Relaxed structures: Fm-3m Al(111) on P-3m1 Sm2O2S(01-11)

21 cells of Al(111) on 5 of Sm2O2S(01-11), with [5-3-2] along [5-1-4-3]; the film is strained by +2.9% and −1.2% in the plane and −0.4% along its normal. The learned potential PET-MAD placed the film on the substrate, for up to three pairs of terminations. DFT then relaxed up to 6 Å on each side of the interface, with the rest of the substrate held and the rest of the film rigid, and the same atoms of each slab alone.

The interface (Al126O60S30Sm60), relaxed in r2SCAN+rVV10:
276
Lattice="-9.7298 -7.5179 0 9.7298 -7.5179 0 0 0 43.2" pbc="T T F"
O -3.892 -11.769 6.747
O 0 -11.769 6.747
O 3.892 -11.769 6.747
O -1.946 -4.251 6.747
O 1.946 -4.251 6.747
Sm -1.947 -12.739 7.287
Sm 1.944 -12.739 7.287
S -5.836 -7.595 7.288
S -1.945 -7.595 7.288
S 1.947 -7.595 7.288
S 5.839 -7.595 7.288
Sm -3.893 -5.221 7.287
Sm -0.001 -5.221 7.287
Sm 3.89 -5.221 7.287
S 0.001 -0.077 7.288
Sm -3.893 -9.753 7.678
Sm -0.001 -9.753 7.678
Sm 3.891 -9.753 7.678
Sm -1.947 -2.235 7.678
Sm 1.945 -2.235 7.678
O -1.946 -10.717 8.353
O 1.946 -10.717 8.353
O -3.892 -3.199 8.353
O 0 -3.199 8.353
O 3.892 -3.199 8.353
O -1.944 -13.307 9.445
O 1.948 -13.307 9.445
O -3.89 -5.789 9.445
O 0.002 -5.789 9.445
O 3.894 -5.789 9.445
Sm 0 -14.326 10.094
Sm -5.838 -6.808 10.094
Sm -1.946 -6.808 10.094
Sm 1.946 -6.808 10.094
Sm 5.838 -6.808 10.094
S -3.893 -9.026 10.325
S -0.001 -9.026 10.325
S 3.89 -9.026 10.325
S -1.947 -1.508 10.325
S 1.944 -1.508 10.325
Sm -1.944 -11.252 10.493
Sm 1.948 -11.252 10.493
Sm -3.89 -3.734 10.493
Sm 0.002 -3.734 10.493
Sm 3.893 -3.734 10.493
O 0.002 -12.244 11.148
O -5.836 -4.726 11.148
O -1.944 -4.726 11.148
O 1.948 -4.726 11.148
O 5.84 -4.726 11.148
O 0 -14.785 12.298
O -5.838 -7.267 12.298
O -1.946 -7.267 12.298
O 1.946 -7.267 12.298
O 5.838 -7.267 12.298
Sm -7.784 -8.31 13.032
Sm -3.892 -8.31 13.032
Sm 0 -8.31 13.032
Sm 3.892 -8.31 13.032
Sm 7.784 -8.31 13.032
S -5.838 -10.503 13.189
S -1.946 -10.503 13.189
S 1.946 -10.503 13.189
S 5.838 -10.503 13.189
S 0 -2.985 13.189
Sm 0 -12.695 13.347
Sm -5.838 -5.177 13.347
Sm -1.946 -5.177 13.347
Sm 1.946 -5.177 13.347
Sm 5.838 -5.177 13.347
O -7.784 -6.22 14.08
O -3.892 -6.22 14.08
O 0 -6.22 14.08
O 3.892 -6.22 14.08
O 7.784 -6.22 14.08
O -7.784 -8.778 15.311
O -3.892 -8.778 15.311
O 0 -8.778 15.311
O 3.892 -8.778 15.311
O 7.784 -8.778 15.311
Sm -5.838 -9.821 16.045
Sm -1.946 -9.821 16.045
Sm 1.946 -9.821 16.045
Sm 5.838 -9.821 16.045
Sm 0 -2.303 16.045
S -3.892 -12.014 16.202
S 0 -12.014 16.202
S 3.892 -12.014 16.202
S -1.946 -4.496 16.202
S 1.946 -4.496 16.202
Sm -7.784 -6.688 16.359
Sm -3.892 -6.688 16.359
Sm 0 -6.688 16.359
Sm 3.892 -6.688 16.359
Sm 7.784 -6.688 16.359
O -5.838 -7.731 17.093
O -1.946 -7.731 17.093
O 1.946 -7.731 17.093
O 5.838 -7.731 17.093
O 0 -0.213 17.093
O -5.814 -10.297 18.316
O -1.962 -10.296 18.315
O 1.946 -10.297 18.3
O 5.854 -10.296 18.315
O -0.024 -2.779 18.316
Sm 0.003 -11.341 19.02
Sm 3.89 -11.341 19.02
Sm 1.946 -3.818 19.018
Sm -3.885 -11.334 19.081
Sm -1.952 -3.816 19.081
S -1.949 -13.515 19.243
S 1.946 -13.523 19.224
S -3.889 -5.997 19.243
S -0.016 -5.987 19.239
S 3.908 -5.987 19.239
Sm 1.946 -8.177 19.332
Sm -5.815 -8.197 19.362
Sm -1.964 -8.197 19.368
Sm 5.857 -8.197 19.368
Sm -0.022 -0.679 19.362
O 0.001 -9.229 20.013
O 3.891 -9.229 20.013
O 1.946 -1.708 20.003
O -3.885 -9.268 20.135
O -1.953 -1.75 20.135
O 0.028 -11.786 21.289
O 3.865 -11.786 21.288
O 1.946 -4.263 21.282
O -3.854 -11.787 21.412
O -1.982 -4.27 21.412
Sm 1.946 -12.851 22.067
Sm -1.892 -12.847 22.102
S 1.946 -7.474 22.127
Sm -3.945 -5.329 22.102
Sm 0.015 -5.317 22.084
Sm 3.878 -5.317 22.084
Sm 0.043 -9.627 22.239
Sm 3.85 -9.627 22.239
S -5.818 -7.519 22.165
S -1.949 -7.517 22.193
S 5.842 -7.517 22.193
S 9.711 -7.52 22.165
Sm 1.946 -2.111 22.225
Sm -3.852 -9.702 22.42
Sm -1.985 -2.184 22.42
O 1.947 -10.683 23.048
O -4.079 -3.207 23.15
O 0.082 -3.178 23.081
O 3.811 -3.178 23.082
O -1.757 -10.726 23.15
Al -1.148 -10.801 24.92
Al 5.042 -10.801 24.92
Al 1.947 -10.727 24.877
Al 0.477 -3.232 24.882
Al 3.417 -3.232 24.883
Al 0.516 -13.153 25.288
Al 1.947 -5.675 25.257
Al -6.351 -5.635 25.288
Al -7.782 -8.257 25.373
Al 0.519 -8.305 25.383
Al 3.375 -8.305 25.383
Al -5.013 -8.198 25.41
Al -2.251 -8.195 25.365
Al 6.147 -8.195 25.365
Al -0.82 -5.753 25.395
Al 4.715 -5.753 25.394
Al -0.821 -0.68 25.41
Al -3.566 -5.764 25.459
Al 7.461 -5.764 25.459
Al -3.726 -10.768 25.628
Al -2.11 -3.25 25.628
Al -0.83 -12.333 27.637
Al 1.947 -12.331 27.571
Al 0.566 -9.891 27.613
Al 3.329 -9.892 27.613
Al 1.948 -7.337 27.649
Al -5.005 -4.815 27.637
Al 0.569 -4.816 27.609
Al 3.326 -4.816 27.609
Al 1.947 -2.365 27.605
Al -5.051 -9.827 27.724
Al -2.197 -9.847 27.679
Al 6.091 -9.847 27.679
Al -3.617 -7.386 27.707
Al -0.816 -7.382 27.683
Al 4.712 -7.382 27.683
Al 7.512 -7.386 27.707
Al -9.16 -7.318 27.664
Al -6.405 -7.318 27.664
Al -2.206 -4.896 27.743
Al 6.101 -4.896 27.743
Al -0.784 -2.309 27.724
Al -0.832 -14.019 29.938
Al -2.222 -11.513 29.938
Al 0.558 -11.513 29.938
Al 3.338 -11.513 29.938
Al -6.392 -9.007 29.938
Al -3.612 -9.007 29.938
Al -0.832 -9.007 29.938
Al 1.948 -9.007 29.938
Al 4.728 -9.007 29.938
Al 7.508 -9.007 29.938
Al -7.782 -6.501 29.938
Al -5.002 -6.501 29.938
Al -2.222 -6.501 29.938
Al 0.558 -6.501 29.938
Al 3.338 -6.501 29.938
Al 6.118 -6.501 29.938
Al -3.612 -3.995 29.938
Al -0.832 -3.995 29.938
Al 1.948 -3.995 29.938
Al 4.728 -3.995 29.938
Al 0.558 -1.489 29.938
Al -2.222 -13.184 32.225
Al 0.558 -13.184 32.225
Al -3.612 -10.678 32.225
Al -0.832 -10.678 32.225
Al 1.948 -10.678 32.225
Al 4.728 -10.678 32.225
Al -7.782 -8.172 32.225
Al -5.002 -8.172 32.225
Al -2.222 -8.172 32.225
Al 0.558 -8.172 32.225
Al 3.338 -8.172 32.225
Al 6.118 -8.172 32.225
Al -6.392 -5.666 32.225
Al -3.612 -5.666 32.225
Al -0.832 -5.666 32.225
Al 1.948 -5.666 32.225
Al 4.728 -5.666 32.225
Al -2.222 -3.16 32.225
Al 0.558 -3.16 32.225
Al 3.338 -3.16 32.225
Al -0.832 -0.654 32.225
Al -0.83 -12.319 34.506
Al 1.95 -12.319 34.506
Al -5 -9.813 34.506
Al -2.22 -9.813 34.506
Al 0.56 -9.813 34.506
Al 3.34 -9.813 34.506
Al 6.12 -9.813 34.506
Al -9.17 -7.307 34.506
Al -6.39 -7.307 34.506
Al -3.61 -7.307 34.506
Al -0.83 -7.307 34.506
Al 1.95 -7.307 34.506
Al 4.73 -7.307 34.506
Al 7.51 -7.307 34.506
Al -5 -4.801 34.506
Al -2.22 -4.801 34.506
Al 0.56 -4.801 34.506
Al 3.34 -4.801 34.506
Al 6.12 -4.801 34.506
Al -0.83 -2.295 34.506
Al 1.95 -2.295 34.506
Al -0.833 -13.971 36.813
Al -2.223 -11.465 36.813
Al 0.557 -11.465 36.813
Al 3.337 -11.465 36.813
Al -6.393 -8.959 36.813
Al -3.613 -8.959 36.813
Al -0.833 -8.959 36.813
Al 1.947 -8.959 36.813
Al 4.726 -8.959 36.813
Al 7.506 -8.959 36.813
Al -7.783 -6.453 36.813
Al -5.003 -6.453 36.813
Al -2.223 -6.453 36.813
Al 0.557 -6.453 36.813
Al 3.337 -6.453 36.813
Al 6.117 -6.453 36.813
Al -3.613 -3.947 36.813
Al -0.833 -3.947 36.813
Al 1.947 -3.947 36.813
Al 4.726 -3.947 36.813
Al 0.557 -1.441 36.813

The strained slab of Fm-3m Al(111) alone (Al126), relaxed in r2SCAN+rVV10:
126
Lattice="-9.7298 -7.5179 0 9.7298 -7.5179 0 0 0 25.6" pbc="T T F"
Al -2.218 -13.169 7.053
Al 0.561 -13.168 7.053
Al -3.608 -10.663 7.053
Al -0.829 -10.663 7.053
Al 1.952 -10.662 7.053
Al 4.732 -10.663 7.053
Al -7.778 -8.156 7.053
Al -4.998 -8.157 7.053
Al -2.218 -8.157 7.053
Al 0.562 -8.157 7.053
Al 3.341 -8.157 7.053
Al 6.122 -8.157 7.053
Al -6.388 -5.651 7.053
Al -3.608 -5.651 7.053
Al -0.828 -5.651 7.053
Al 1.952 -5.651 7.053
Al 4.731 -5.651 7.053
Al -2.218 -3.145 7.053
Al 0.562 -3.145 7.053
Al 3.341 -3.145 7.053
Al -0.828 -0.639 7.053
Al -0.828 -12.298 9.386
Al 1.952 -12.298 9.386
Al -4.998 -9.792 9.386
Al -2.218 -9.792 9.386
Al 0.562 -9.792 9.386
Al 3.342 -9.792 9.386
Al 6.122 -9.792 9.386
Al -9.168 -7.286 9.386
Al -6.388 -7.286 9.386
Al -3.608 -7.286 9.386
Al -0.828 -7.286 9.386
Al 1.952 -7.286 9.386
Al 4.732 -7.286 9.386
Al 7.512 -7.286 9.386
Al -4.998 -4.78 9.386
Al -2.218 -4.78 9.386
Al 0.562 -4.78 9.386
Al 3.342 -4.78 9.386
Al 6.122 -4.78 9.386
Al -0.828 -2.274 9.386
Al 1.952 -2.274 9.386
Al -0.828 -13.944 11.657
Al -2.218 -11.438 11.657
Al 0.562 -11.438 11.657
Al 3.342 -11.438 11.657
Al -6.388 -8.932 11.657
Al -3.608 -8.932 11.657
Al -0.828 -8.932 11.657
Al 1.952 -8.932 11.657
Al 4.732 -8.932 11.657
Al 7.512 -8.932 11.657
Al -7.778 -6.426 11.657
Al -4.998 -6.426 11.657
Al -2.218 -6.426 11.657
Al 0.562 -6.426 11.657
Al 3.342 -6.426 11.657
Al 6.122 -6.426 11.657
Al -3.608 -3.92 11.657
Al -0.828 -3.92 11.657
Al 1.952 -3.92 11.657
Al 4.732 -3.92 11.657
Al 0.562 -1.414 11.657
Al -2.218 -13.109 13.943
Al 0.562 -13.109 13.943
Al -3.608 -10.603 13.943
Al -0.828 -10.603 13.943
Al 1.952 -10.603 13.943
Al 4.732 -10.603 13.943
Al -7.778 -8.097 13.943
Al -4.998 -8.097 13.943
Al -2.218 -8.097 13.943
Al 0.562 -8.097 13.943
Al 3.342 -8.097 13.943
Al 6.122 -8.097 13.943
Al 8.902 -8.097 13.943
Al -6.388 -5.591 13.943
Al -3.608 -5.591 13.943
Al -0.828 -5.591 13.943
Al 1.952 -5.591 13.943
Al 4.732 -5.591 13.943
Al -2.218 -3.085 13.943
Al 0.562 -3.085 13.943
Al 3.342 -3.085 13.943
Al -3.606 -12.244 16.224
Al -0.826 -12.244 16.224
Al 1.954 -12.244 16.224
Al -4.996 -9.738 16.224
Al -2.216 -9.738 16.224
Al 0.564 -9.738 16.224
Al 3.344 -9.738 16.224
Al 6.124 -9.738 16.224
Al -9.166 -7.232 16.224
Al -6.386 -7.232 16.224
Al -3.606 -7.232 16.224
Al -0.826 -7.232 16.224
Al 1.954 -7.232 16.224
Al 4.734 -7.232 16.224
Al 7.514 -7.232 16.224
Al -4.996 -4.726 16.224
Al -2.216 -4.726 16.224
Al 0.564 -4.726 16.224
Al 3.344 -4.726 16.224
Al -0.826 -2.22 16.224
Al 1.954 -2.22 16.224
Al -0.829 -13.897 18.532
Al -2.219 -11.39 18.532
Al 0.561 -11.391 18.532
Al 3.341 -11.391 18.532
Al -6.389 -8.885 18.532
Al -3.609 -8.885 18.532
Al -0.829 -8.885 18.532
Al 1.951 -8.885 18.532
Al 4.731 -8.885 18.532
Al 7.511 -8.885 18.532
Al -7.779 -6.379 18.532
Al -4.999 -6.379 18.532
Al -2.219 -6.379 18.532
Al 0.561 -6.379 18.532
Al 3.341 -6.379 18.532
Al 6.121 -6.379 18.532
Al -3.609 -3.873 18.532
Al -0.829 -3.873 18.532
Al 1.951 -3.873 18.532
Al 4.731 -3.873 18.532
Al 0.561 -1.367 18.532
